Relaxed surfaces of MoMnAs2 (P21/m)

Miller indices refer to the conventional cell with roughly a = 5.9 Å, b = 3.4 Å, c = 6.4 Å, beta = 91.0°. A slab's termination, or an adsorbate's site, needn't be the most stable one. Unless it was free, the lattice is the bulk crystal's, which may come from another functional.

A (10-1) slab (8 As, 4 Mn and 4 Mo atoms), relaxed in r2SCAN:
16
Lattice="3.4492 0 0 0 8.8117 0 0 0 22.1532" pbc="T T F"
As 0.862 5.459 7.332
As 0.862 1.544 7.754
Mn 2.587 3.578 7.952
Mo 0.862 7.874 8.263
Mo 2.587 0.939 9.566
Mn 0.862 5.265 9.855
As 2.587 7.229 9.883
As 2.587 3.448 10.544
As 0.862 1.192 11.61
As 0.862 6.222 12.271
Mn 2.587 8.187 12.299
Mo 0.862 3.701 12.588
Mo 2.587 5.578 13.891
Mn 0.862 1.062 14.201
As 2.587 3.096 14.399
As 2.587 7.993 14.822

A (10-1) slab with OH added as an adsorbate (16 As, 1 H, 8 Mn, 8 Mo and 1 O atoms, net moment 0.1 μB), relaxed in r2SCAN with the first 16 atoms held:
34
Lattice="6.8984 0 0 0 8.8117 0 0 0 22.1532" pbc="T T F"
As 0.862 5.459 6.082
As 4.312 5.459 6.082
As 0.862 1.544 6.504
As 4.312 1.544 6.504
Mn 2.587 3.578 6.702
Mn 6.036 3.578 6.702
Mo 0.862 7.874 7.013
Mo 4.312 7.874 7.013
Mo 2.587 0.939 8.316
Mo 6.036 0.939 8.316
Mn 0.862 5.265 8.605
Mn 4.312 5.265 8.605
As 2.587 7.229 8.633
As 6.036 7.229 8.633
As 2.587 3.448 9.294
As 6.036 3.448 9.294
As 0.862 1.165 10.342
As 4.312 1.213 10.336
As 0.862 6.241 10.928
Mn 2.619 8.17 11.046
Mn 6.004 8.17 11.046
Mo 0.862 3.685 11.278
As 4.312 6.188 11.294
Mo 4.312 3.703 11.36
Mo 2.3 5.558 12.766
Mo 6.323 5.558 12.766
Mn 0.862 1.057 12.914
Mn 4.312 1.053 12.919
As 2.566 3.043 13.102
As 6.057 3.043 13.102
As 2.561 8.14 13.544
As 6.062 8.14 13.544
O 0.862 5.525 14.323
H 0.862 6.331 14.858

A (10-1) slab (16 As, 8 Mn and 8 Mo atoms), relaxed in r2SCAN with the first 16 atoms held:
32
Lattice="6.8984 0 0 0 8.8117 0 0 0 22.1532" pbc="T T F"
As 0.862 5.459 6.082
As 4.312 5.459 6.082
As 0.862 1.544 6.504
As 4.312 1.544 6.504
Mn 2.587 3.578 6.702
Mn 6.036 3.578 6.702
Mo 0.862 7.874 7.013
Mo 4.312 7.874 7.013
Mo 2.587 0.939 8.316
Mo 6.036 0.939 8.316
Mn 0.862 5.265 8.605
Mn 4.312 5.265 8.605
As 2.587 7.229 8.633
As 6.036 7.229 8.633
As 2.587 3.448 9.294
As 6.036 3.448 9.294
As 0.862 1.191 10.357
As 4.312 1.189 10.357
As 0.862 6.219 11.023
As 4.312 6.22 11.019
Mn 2.588 8.186 11.05
Mn 6.035 8.186 11.05
Mo 0.862 3.698 11.334
Mo 4.312 3.698 11.334
Mo 2.59 5.584 12.643
Mo 6.033 5.584 12.643
Mn 0.862 1.067 12.947
Mn 4.312 1.061 12.949
As 2.587 3.1 13.147
As 6.036 3.1 13.147
As 2.586 7.996 13.576
As 6.037 7.996 13.576
